Relaxed structures: Fm-3m ZrB12(110) on Fm-3m MgO(100)

2 cells of ZrB12(110) on 9 of MgO(100), with [1-12] along [011]; the film is strained by +4.1% and −1.9% in the plane and +0.1% along its normal. The learned potential PET-MAD placed the film on the substrate, for up to three pairs of terminations. DFT then relaxed up to 6 Å on each side of the interface, with the rest of the substrate held and the rest of the film rigid, and the same atoms of each slab alone.

The interface (96 B, 81 Mg, 81 O and 8 Zr atoms), relaxed in r2SCAN+rVV10:
266
Lattice="-8.8772 0 0 -2.9591 -8.8772 0 0 0 43.2" pbc="T T F"
O -10.359 -7.398 7.448
O -7.4 -7.398 7.448
O -4.441 -7.398 7.448
O -7.4 -4.439 7.448
O -4.441 -4.439 7.448
O -1.482 -4.439 7.448
O -7.4 -1.48 7.448
O -4.441 -1.48 7.448
O -1.482 -1.48 7.448
Mg -8.88 -5.918 7.464
Mg -5.921 -5.918 7.464
Mg -2.962 -5.918 7.464
Mg -8.88 -2.959 7.464
Mg -5.921 -2.959 7.464
Mg -2.962 -2.959 7.464
Mg -5.921 0 7.464
Mg -2.962 0 7.464
Mg -0.003 0 7.464
Mg -10.359 -7.398 9.552
Mg -7.4 -7.398 9.552
Mg -4.441 -7.398 9.552
O -8.88 -5.919 9.571
O -5.921 -5.919 9.571
O -2.962 -5.919 9.571
Mg -7.4 -4.439 9.552
Mg -4.441 -4.439 9.552
Mg -1.482 -4.439 9.552
O -8.88 -2.96 9.571
O -5.921 -2.96 9.571
O -2.962 -2.96 9.571
Mg -7.4 -1.48 9.552
Mg -4.441 -1.48 9.552
Mg -1.482 -1.48 9.552
O -5.921 -0.001 9.571
O -2.962 -0.001 9.571
O -0.003 -0.001 9.571
Mg -8.879 -5.918 11.647
Mg -5.92 -5.918 11.647
Mg -2.961 -5.918 11.647
Mg -8.879 -2.959 11.647
Mg -5.92 -2.959 11.647
Mg -2.961 -2.959 11.647
Mg -5.92 0 11.647
Mg -2.961 0 11.647
Mg -0.002 0 11.647
O -10.358 -7.398 11.664
O -7.4 -7.398 11.664
O -4.44 -7.398 11.664
O -7.4 -4.439 11.664
O -4.44 -4.439 11.664
O -1.481 -4.439 11.664
O -7.4 -1.48 11.664
O -4.44 -1.48 11.664
O -1.481 -1.48 11.664
Mg -10.357 -7.398 13.747
Mg -7.398 -7.398 13.747
Mg -4.439 -7.398 13.747
O -8.877 -5.918 13.747
O -5.918 -5.918 13.747
O -2.959 -5.918 13.747
Mg -7.398 -4.439 13.747
Mg -4.439 -4.439 13.747
Mg -1.48 -4.439 13.747
O -8.877 -2.959 13.747
O -5.918 -2.959 13.747
O -2.959 -2.959 13.747
Mg -7.398 -1.48 13.747
Mg -4.439 -1.48 13.747
Mg -1.48 -1.48 13.747
O -5.918 0 13.747
O -2.959 0 13.747
O 0 0 13.747
O -10.357 -7.398 15.839
O -7.398 -7.398 15.839
O -4.439 -7.398 15.839
Mg -8.877 -5.918 15.839
Mg -5.918 -5.918 15.839
Mg -2.959 -5.918 15.839
O -7.398 -4.439 15.839
O -4.439 -4.439 15.839
O -1.48 -4.439 15.839
Mg -8.877 -2.959 15.839
Mg -5.918 -2.959 15.839
Mg -2.959 -2.959 15.839
O -7.398 -1.48 15.839
O -4.439 -1.48 15.839
O -1.48 -1.48 15.839
Mg -5.918 0 15.839
Mg -2.959 0 15.839
Mg 0 0 15.839
Mg -10.357 -7.398 17.932
Mg -7.398 -7.398 17.932
Mg -4.439 -7.398 17.932
O -8.877 -5.918 17.932
O -5.918 -5.918 17.932
O -2.959 -5.918 17.932
Mg -7.398 -4.439 17.932
Mg -4.439 -4.439 17.932
Mg -1.48 -4.439 17.932
O -8.877 -2.959 17.932
O -5.918 -2.959 17.932
O -2.959 -2.959 17.932
Mg -7.398 -1.48 17.932
Mg -4.439 -1.48 17.932
Mg -1.48 -1.48 17.932
O -5.918 0 17.932
O -2.959 0 17.932
O 0 0 17.932
O -10.357 -7.395 20.029
O -7.397 -7.393 20.03
O -4.439 -7.397 20.031
Mg -8.882 -5.911 20.029
Mg -5.913 -5.917 20.035
Mg -2.96 -5.908 20.042
O -10.353 -4.43 20.038
O -7.4 -4.434 20.026
O -4.441 -4.433 20.04
Mg -8.876 -2.96 20.03
Mg -5.916 -2.959 20.037
Mg -2.961 -2.965 20.038
O -7.401 -1.49 20.035
O -4.438 -1.488 20.034
O -1.476 -1.486 20.022
Mg -8.872 -0.002 20.029
Mg -5.919 -0.008 20.038
Mg -2.962 0.001 20.03
Mg -10.353 -7.389 22.108
Mg -7.415 -7.391 22.122
Mg -4.426 -7.393 22.129
O -8.857 -5.878 22.134
O -5.938 -5.906 22.15
O -2.963 -5.914 22.124
Mg -7.397 -4.431 22.087
Mg -4.449 -1.494 22.142
Mg -1.474 -1.488 22.074
O -5.92 -0.006 22.107
O -2.935 -0.015 22.117
O -0.018 -0.031 22.123
Mg -4.438 -4.438 22.174
Mg -1.486 -4.423 22.177
O -8.875 -2.955 22.203
O -5.942 -2.992 22.169
O -2.934 -2.933 22.163
Mg -7.386 -1.499 22.168
O -10.353 -7.393 24.124
Mg -11.732 -8.797 24.176
Mg -6.008 -8.824 24.158
O -4.432 -7.453 24.205
O -7.416 -7.383 24.165
Mg -8.967 -5.989 24.229
O -4.466 -4.461 24.228
O -10.339 -4.394 24.221
O -7.413 -1.497 24.221
O -4.403 -1.469 24.17
Mg -8.873 -8.868 24.283
Mg -5.844 -6.015 24.256
Mg -2.951 -5.931 24.34
Mg -3.011 -3.007 24.35
Mg -8.888 -2.938 24.443
Mg -5.859 -2.885 24.407
O -7.407 -4.546 24.709
O -1.48 -1.339 24.652
Zr -1.374 -0.843 26.704
Zr -7.356 -4.992 26.763
B -3.266 -4.449 26.835
B -9.165 -8.794 26.934
B -2.572 -5.923 26.966
B -5.458 -1.4 26.973
B -3.088 -7.513 27.164
B -8.928 -7.182 27.215
B -6.026 -2.957 27.242
B -6.108 -6.951 27.262
B -9.725 -5.729 27.295
B -3.051 -2.855 27.294
B -9.019 -2.705 27.297
B -3.757 -1.296 27.281
B -10.866 -8.76 27.428
B -4.905 -4.203 27.509
B -6.214 -8.577 28.004
B -4.646 -7.471 28.005
B -10.582 -7.055 28.145
B -9.278 -4.224 28.147
B -7.522 -7.303 28.222
B -7.539 -2.952 28.161
B -4.656 -2.53 28.212
B -5.346 -5.737 28.306
B -1.596 -2.882 28.268
B -8.371 -1.354 28.282
B -6.951 -5.78 29.13
B -1.067 -1.338 29.15
B -4.937 -8.756 29.166
B -7.885 -4.334 29.201
Zr -3.029 -4.879 29.369
Zr -6.091 -0.553 29.385
B -6.517 -8.694 29.934
B -10.485 -7.164 29.866
B -4.489 -7.154 29.898
B -4.552 -2.699 29.907
B -7.53 -7.252 29.979
B -9.445 -4.272 30.008
B -7.466 -2.762 29.987
B -1.601 -2.795 30.031
B -5.464 -5.698 30.06
B -8.46 -1.272 30.069
B -10.955 -8.658 30.825
B -8.978 -7.23 30.812
B -3.096 -7.155 30.807
B -9.95 -5.703 30.807
B -5.014 -4.214 30.828
B -3.054 -2.76 30.839
B -6.048 -2.732 30.837
B -4.025 -1.228 30.807
B -6.005 -7.196 30.898
B -8.963 -2.774 30.941
B -9.425 -8.7 31.736
B -2.586 -5.698 31.737
Zr -7.488 -4.981 31.733
B -3.507 -4.261 31.736
B -5.545 -1.259 31.737
Zr -1.57 -0.543 31.733
B -10.947 -8.671 32.63
B -8.954 -7.218 32.627
B -6.004 -7.178 32.609
B -3.123 -7.207 32.619
B -9.893 -5.682 32.588
B -5.029 -4.232 32.63
B -6.082 -2.769 32.619
B -3.035 -2.779 32.627
B -8.963 -2.74 32.609
B -3.974 -1.244 32.588
B -5.461 -5.693 33.446
B -8.42 -1.254 33.446
B -6.449 -8.717 33.458
B -7.517 -7.269 33.485
B -10.503 -7.092 33.46
B -9.408 -4.279 33.458
B -1.599 -2.83 33.485
B -4.585 -2.653 33.46
B -4.503 -7.194 33.577
B -7.462 -2.756 33.577
Zr -2.986 -4.933 34.109
Zr -5.945 -0.494 34.109
B -4.927 -8.811 34.363
B -7.886 -4.372 34.363
B -6.943 -5.825 34.529
B -1.025 -1.386 34.529
B -10.734 -6.976 35.162
B -5.241 -5.691 35.187
B -4.816 -2.537 35.162
B -8.2 -1.252 35.187
B -7.706 -7.345 35.268
B -1.788 -2.906 35.268
B -6.348 -8.637 35.378
B -9.307 -4.199 35.378
B -4.71 -7.491 35.5
B -7.669 -3.052 35.5
B -9.722 -5.786 35.767
B -3.804 -1.348 35.767
B -10.592 -8.565 35.917
B -3.17 -7.81 35.934
B -9.286 -7.478 35.904
B -6.259 -6.89 35.864
B -4.673 -4.126 35.917
B -6.129 -3.371 35.934
B -3.367 -3.039 35.904
B -9.218 -2.451 35.864

The strained slab of Fm-3m ZrB12(110) alone (96 B and 8 Zr atoms), relaxed in r2SCAN+rVV10:
104
Lattice="-8.8772 0 0 -2.9591 -8.8772 0 0 0 22.4" pbc="T T F"
B -2.867 -5.561 6.662
Zr -7.637 -4.802 6.663
B -5.84 -1.117 6.664
Zr -1.723 -0.365 6.663
B -9.445 -8.498 6.774
B -3.529 -4.064 6.768
B -3.032 -7.162 7.037
B -8.907 -6.93 7.012
B -5.974 -2.715 7.045
B -2.986 -2.497 7.008
B -11.161 -8.668 7.076
B -5.915 -7.331 7.076
B -5.238 -4.233 7.076
B -8.866 -2.891 7.079
B -10.04 -5.699 7.259
B -4.127 -1.275 7.27
B -7.369 -6.943 7.905
B -5.731 -5.779 7.89
B -1.447 -2.504 7.904
B -8.689 -1.337 7.891
B -10.292 -7.38 7.988
B -4.471 -7.084 8.033
B -4.367 -2.948 7.989
B -7.422 -2.637 8.035
B -6.619 -8.632 8.084
B -9.573 -4.189 8.084
B -7.987 -4.162 8.949
B -5.03 -8.605 8.951
B -7.059 -5.61 8.997
B -1.14 -1.173 8.998
Zr -2.995 -5.016 9.196
Zr -5.949 -0.585 9.198
B -10.398 -7.247 9.701
B -4.48 -2.81 9.702
B -7.493 -7.175 9.791
B -4.471 -7.126 9.8
B -5.507 -5.679 9.82
B -7.429 -2.688 9.802
B -1.573 -2.736 9.793
B -8.463 -1.239 9.82
B -6.527 -8.677 9.859
B -9.484 -4.238 9.859
B -10.916 -8.696 10.642
B -8.914 -7.232 10.646
B -3.034 -7.186 10.637
B -9.921 -5.725 10.627
B -4.999 -4.259 10.644
B -2.995 -2.793 10.647
B -5.992 -2.748 10.639
B -4.002 -1.288 10.629
B -5.976 -7.194 10.736
B -8.935 -2.754 10.736
B -9.385 -8.727 11.554
B -2.545 -5.725 11.554
Zr -7.448 -5.009 11.55
B -3.467 -4.289 11.554
B -5.504 -1.287 11.554
Zr -1.53 -0.57 11.55
B -10.907 -8.698 12.447
B -8.913 -7.245 12.444
B -5.964 -7.206 12.427
B -3.083 -7.235 12.436
B -9.852 -5.71 12.405
B -4.988 -4.26 12.447
B -8.923 -2.767 12.427
B -6.042 -2.796 12.436
B -2.995 -2.807 12.444
B -3.934 -1.272 12.405
B -6.408 -8.745 13.275
B -7.476 -7.296 13.303
B -10.463 -7.12 13.277
B -5.421 -5.72 13.263
B -9.367 -4.306 13.275
B -1.558 -2.858 13.303
B -4.545 -2.681 13.277
B -8.38 -1.282 13.263
B -4.463 -7.222 13.395
B -7.421 -2.783 13.395
Zr -2.945 -4.961 13.927
Zr -5.904 -0.522 13.927
B -4.886 -8.838 14.181
B -7.845 -4.4 14.181
B -6.903 -5.852 14.346
B -0.984 -1.414 14.346
B -10.694 -7.003 14.98
B -5.201 -5.718 15.004
B -4.776 -2.565 14.98
B -8.16 -1.28 15.004
B -7.666 -7.373 15.085
B -1.748 -2.934 15.085
B -6.307 -8.665 15.195
B -9.266 -4.226 15.195
B -4.669 -7.518 15.317
B -7.628 -3.08 15.317
B -9.682 -5.814 15.584
B -3.764 -1.375 15.584
B -10.551 -8.593 15.735
B -9.245 -7.505 15.722
B -6.218 -6.918 15.681
B -4.633 -4.154 15.735
B -3.327 -3.067 15.722
B -9.177 -2.479 15.681
B -3.13 -7.838 15.751
B -6.089 -3.399 15.751

The interface (96 B, 81 Mg, 81 O and 8 Zr atoms), relaxed in r2SCAN+rVV10:
266
Lattice="-8.8772 0 0 -2.9591 -8.8772 0 0 0 40.96" pbc="T T F"
O -10.359 -7.398 6.522
O -7.4 -7.398 6.522
O -4.441 -7.398 6.522
Mg -8.88 -5.918 6.538
Mg -5.921 -5.918 6.538
Mg -2.962 -5.918 6.538
O -7.4 -4.439 6.522
O -4.441 -4.439 6.522
O -1.482 -4.439 6.522
Mg -8.88 -2.959 6.538
Mg -5.921 -2.959 6.538
Mg -2.962 -2.959 6.538
O -7.4 -1.48 6.522
O -4.441 -1.48 6.522
O -1.482 -1.48 6.522
Mg -5.921 0 6.538
Mg -2.962 0 6.538
Mg -0.003 0 6.538
Mg -10.359 -7.398 8.626
Mg -7.4 -7.398 8.626
Mg -4.441 -7.398 8.626
O -8.88 -5.919 8.645
O -5.921 -5.919 8.645
O -2.962 -5.919 8.645
Mg -7.4 -4.439 8.626
Mg -4.441 -4.439 8.626
Mg -1.482 -4.439 8.626
O -8.88 -2.96 8.645
O -5.921 -2.96 8.645
O -2.962 -2.96 8.645
Mg -7.4 -1.48 8.626
Mg -4.441 -1.48 8.626
Mg -1.482 -1.48 8.626
O -5.921 -0.001 8.645
O -2.962 -0.001 8.645
O -0.003 -0.001 8.645
O -10.358 -7.398 10.738
O -7.4 -7.398 10.738
O -4.44 -7.398 10.738
Mg -8.879 -5.918 10.721
Mg -5.92 -5.918 10.721
Mg -2.961 -5.918 10.721
O -7.4 -4.439 10.738
O -4.44 -4.439 10.738
O -1.481 -4.439 10.738
Mg -8.879 -2.959 10.721
Mg -5.92 -2.959 10.721
Mg -2.961 -2.959 10.721
O -7.4 -1.48 10.738
O -4.44 -1.48 10.738
O -1.481 -1.48 10.738
Mg -5.92 0 10.721
Mg -2.961 0 10.721
Mg -0.002 0 10.721
Mg -10.357 -7.398 12.821
Mg -7.398 -7.398 12.821
Mg -4.439 -7.398 12.821
O -8.877 -5.918 12.821
O -5.918 -5.918 12.821
O -2.959 -5.918 12.821
Mg -7.398 -4.439 12.821
Mg -4.439 -4.439 12.821
Mg -1.48 -4.439 12.821
O -8.877 -2.959 12.821
O -5.918 -2.959 12.821
O -2.959 -2.959 12.821
Mg -7.398 -1.48 12.821
Mg -4.439 -1.48 12.821
Mg -1.48 -1.48 12.821
O -5.918 0 12.821
O -2.959 0 12.821
O 0 0 12.821
O -10.357 -7.398 14.913
O -7.398 -7.398 14.913
O -4.439 -7.398 14.913
Mg -8.877 -5.918 14.913
Mg -5.918 -5.918 14.913
Mg -2.959 -5.918 14.913
O -7.398 -4.439 14.913
O -4.439 -4.439 14.913
O -1.48 -4.439 14.913
Mg -8.877 -2.959 14.913
Mg -5.918 -2.959 14.913
Mg -2.959 -2.959 14.913
O -7.398 -1.48 14.913
O -4.439 -1.48 14.913
O -1.48 -1.48 14.913
Mg -5.918 0 14.913
Mg -2.959 0 14.913
Mg 0 0 14.913
Mg -10.357 -7.398 17.006
Mg -7.398 -7.398 17.006
Mg -4.439 -7.398 17.006
O -8.877 -5.918 17.006
O -5.918 -5.918 17.006
O -2.959 -5.918 17.006
Mg -7.398 -4.439 17.006
Mg -4.439 -4.439 17.006
Mg -1.48 -4.439 17.006
O -8.877 -2.959 17.006
O -5.918 -2.959 17.006
O -2.959 -2.959 17.006
Mg -7.398 -1.48 17.006
Mg -4.439 -1.48 17.006
Mg -1.48 -1.48 17.006
O -5.918 0 17.006
O -2.959 0 17.006
O 0 0 17.006
Mg -8.88 -8.874 19.111
Mg -5.914 -8.869 19.096
Mg -2.959 -8.87 19.103
O -10.363 -7.407 19.11
O -7.392 -7.406 19.106
O -4.436 -7.403 19.109
Mg -8.882 -5.924 19.112
Mg -5.917 -5.922 19.111
Mg -2.955 -5.924 19.111
O -7.403 -4.451 19.105
O -10.355 -4.449 19.102
O -4.436 -4.449 19.103
Mg -8.874 -2.959 19.106
Mg -5.923 -2.957 19.11
Mg -2.959 -2.962 19.104
O -7.404 -1.461 19.108
O -4.432 -1.46 19.104
O -1.48 -1.458 19.093
Mg -1.479 -1.487 21.144
O -8.873 -8.823 21.248
Mg -10.35 -7.408 21.213
Mg -7.394 -7.394 21.184
Mg -4.441 -7.392 21.213
O -8.883 -5.973 21.235
O -5.921 -5.976 21.233
O -2.949 -5.972 21.229
Mg -10.346 -4.415 21.204
Mg -7.404 -4.444 21.2
Mg -4.449 -4.434 21.187
O -5.925 -2.958 21.154
O -8.904 -2.924 21.176
O -2.932 -2.934 21.168
Mg -7.405 -1.479 21.211
Mg -4.435 -1.477 21.184
O -3.001 -8.855 21.31
O -5.871 -8.843 21.306
O -4.377 -1.453 23.117
O -7.44 -4.481 23.162
O -4.423 -4.479 23.155
O -1.476 -4.387 23.187
O -7.457 -1.468 23.183
Mg -2.948 -5.803 23.317
Mg -5.912 -2.949 23.325
Mg -8.904 -5.809 23.434
Mg -8.786 -3.025 23.423
Mg -3.059 -3.016 23.399
Mg -5.925 -5.73 23.5
Mg -5.916 -0.172 23.522
Mg -8.806 -0.054 23.544
Mg -3.009 -0.065 23.496
O -10.341 -7.352 23.621
O -4.399 -7.437 23.619
O -7.337 -7.347 23.765
O -1.521 -1.559 23.837
B -4.354 -7.219 25.132
B -10.421 -7.024 25.219
B -7.343 -7.143 25.271
B -1.522 -1.901 25.325
B -2.077 -5.268 25.628
B -6.079 -3.786 25.587
B -4.616 -2.604 25.56
B -7.144 -2.463 25.564
B -5.596 -1.156 25.696
B -3.097 -6.424 25.935
B -2.894 -8.05 26.019
B -5.766 -6.972 26
B -8.885 -6.841 26.031
B -1.68 -3.731 26.049
B -8.778 -2.455 26.081
B -2.992 -2.508 26.11
B -6.598 -5.411 26.16
B -8.087 -8.446 26.307
B -0.666 -0.765 26.326
B -5.869 -2.491 26.651
B -2.374 -0.956 26.703
B -6.342 -8.419 26.753
B -8.273 -5.416 26.942
B -9.165 -3.938 27.028
Zr -4.332 -4.495 27.27
Zr -7.227 -0.431 27.347
B -2.887 -7.039 27.738
B -8.797 -7.065 27.785
B -5.825 -6.914 27.816
B -1.815 -3.93 27.947
B -8.758 -2.42 27.927
B -2.813 -2.383 27.9
B -7.631 -8.41 28.017
B -6.84 -5.42 27.96
B -1.023 -0.982 28.035
B -5.774 -2.484 28.213
B -10.225 -6.992 28.698
B -4.377 -6.879 28.702
B -2.314 -5.44 28.743
B -3.462 -8.42 28.845
B -7.323 -6.875 28.828
B -6.398 -3.993 28.868
B -7.361 -2.479 28.872
B -1.374 -2.468 28.873
B -4.192 -2.428 28.875
B -5.177 -0.961 28.902
B -3.867 -5.404 29.63
B -10.732 -8.415 29.67
B -4.799 -3.931 29.651
B -6.803 -0.986 29.678
Zr -8.763 -4.522 29.791
Zr -2.854 -0.272 29.887
B -3.373 -8.398 30.608
B -10.213 -6.9 30.61
B -7.306 -6.89 30.567
B -4.327 -6.88 30.616
B -2.37 -5.43 30.625
B -6.333 -3.959 30.608
B -4.295 -2.462 30.61
B -1.388 -2.451 30.567
B -7.286 -2.441 30.616
B -5.329 -0.991 30.625
B -7.849 -8.396 31.411
B -5.776 -6.83 31.426
B -1.931 -3.958 31.411
B -8.735 -2.391 31.426
B -2.803 -6.974 31.549
B -8.814 -6.899 31.511
B -6.807 -5.378 31.455
B -5.762 -2.536 31.549
B -2.896 -2.46 31.511
B -0.889 -0.94 31.455
Zr -4.375 -4.734 32.083
Zr -7.334 -0.296 32.083
B -6.338 -8.288 32.302
B -8.358 -5.311 32.256
B -9.297 -3.849 32.302
B -2.44 -0.873 32.256
B -7.945 -8.355 33.174
B -5.723 -6.741 33.178
B -2.027 -3.916 33.174
B -8.682 -2.302 33.178
B -2.655 -7.141 33.272
B -7 -5.429 33.341
B -5.614 -2.702 33.272
B -1.082 -0.991 33.341
B -8.671 -6.636 33.358
B -2.753 -2.197 33.358
B -7.159 -7.058 34.024
B -1.241 -2.619 34.024
B -4.269 -6.767 34.115
B -2.437 -5.422 34.078
B -7.228 -2.329 34.115
B -5.396 -0.983 34.078
B -3.572 -8.345 34.181
B -10.16 -6.626 34.237
B -6.531 -3.906 34.181
B -4.242 -2.187 34.237
B -10.777 -8.203 34.55
B -4.025 -5.162 34.621
Zr -8.901 -4.497 34.572
B -4.859 -3.764 34.55
B -6.984 -0.723 34.621
Zr -2.983 -0.059 34.572

The strained slab of Fm-3m ZrB12(110) alone (96 B and 8 Zr atoms), relaxed in r2SCAN+rVV10:
104
Lattice="-8.8772 0 0 -2.9591 -8.8772 0 0 0 22.4" pbc="T T F"
B -5.23 -2.552 6.449
B -3.012 -8.259 6.511
B -10.549 -7.068 6.542
B -3.998 -1.484 6.483
B -4.378 -7.476 6.661
B -7.437 -6.675 6.838
B -0.935 -2.648 6.817
B -5.496 -1.017 6.819
B -2.299 -5.509 6.861
B -2.517 -2.024 7.084
B -8.978 -6.99 7.246
B -7.559 -8.522 7.308
B -5.844 -7.143 7.289
B -5.957 -3.749 7.284
B -0.782 -0.956 7.279
B -2.018 -3.86 7.403
B -6.677 -2.197 7.396
B -6.532 -5.377 7.486
B -3.034 -6.833 7.579
B -8.407 -2.255 7.635
B -8.218 -5.439 7.869
B -9.147 -3.923 7.892
Zr -10.24 -8.833 8.347
B -6.175 -8.492 8.423
Zr -4.271 -4.946 8.537
B -2.184 -1.019 8.501
B -2.839 -2.707 8.821
B -5.947 -2.751 8.97
B -7.776 -8.538 9.136
B -8.742 -6.935 9.088
B -5.767 -6.913 9.137
B -0.558 -1.07 9.072
B -2.834 -6.862 9.227
B -6.892 -5.536 9.237
B -1.568 -3.92 9.201
B -8.852 -2.798 9.312
B -4.321 -2.67 9.773
B -1.51 -2.282 9.948
B -5.273 -1.146 9.916
B -3.257 -8.439 9.987
B -7.279 -7.034 10.025
B -4.346 -6.993 10.045
B -10.147 -6.93 10.019
B -2.17 -5.404 10.045
B -6.332 -4.13 10.034
B -7.347 -2.696 10.07
B -4.747 -4.05 10.843
B -6.792 -1.066 10.811
B -10.642 -8.452 10.882
B -3.788 -5.475 10.852
Zr -2.842 -0.065 11.028
Zr -8.694 -4.845 11.087
B -7.274 -6.944 11.743
B -1.356 -2.505 11.743
B -3.341 -8.451 11.783
B -10.181 -6.954 11.786
B -4.295 -6.933 11.791
B -2.338 -5.484 11.801
B -6.3 -4.013 11.783
B -7.254 -2.495 11.791
B -4.263 -2.515 11.786
B -5.297 -1.045 11.801
B -7.817 -8.45 12.586
B -5.744 -6.883 12.602
B -6.775 -5.432 12.631
B -1.899 -4.011 12.586
B -8.703 -2.445 12.602
B -0.856 -0.993 12.631
B -8.781 -6.952 12.687
B -2.771 -7.028 12.725
B -5.73 -2.589 12.725
B -2.863 -2.514 12.687
Zr -4.343 -4.788 13.259
Zr -7.302 -0.349 13.259
B -8.326 -5.365 13.432
B -2.408 -0.926 13.432
B -6.306 -8.341 13.478
B -9.265 -3.903 13.478
B -7.913 -8.409 14.349
B -1.995 -3.97 14.349
B -2.623 -7.195 14.448
B -5.691 -6.795 14.354
B -5.582 -2.756 14.448
B -8.65 -2.356 14.354
B -8.639 -6.689 14.534
B -6.968 -5.483 14.516
B -2.721 -2.251 14.534
B -1.05 -1.044 14.516
B -7.127 -7.111 15.2
B -1.209 -2.673 15.2
B -4.237 -6.821 15.291
B -2.405 -5.476 15.254
B -7.196 -2.382 15.291
B -5.364 -1.037 15.254
B -3.54 -8.399 15.357
B -10.128 -6.68 15.413
B -6.499 -3.96 15.357
B -4.21 -2.241 15.413
B -10.745 -8.257 15.726
Zr -8.869 -4.551 15.748
B -4.827 -3.818 15.726
Zr -2.951 -0.112 15.748
B -3.993 -5.215 15.797
B -6.952 -0.777 15.797
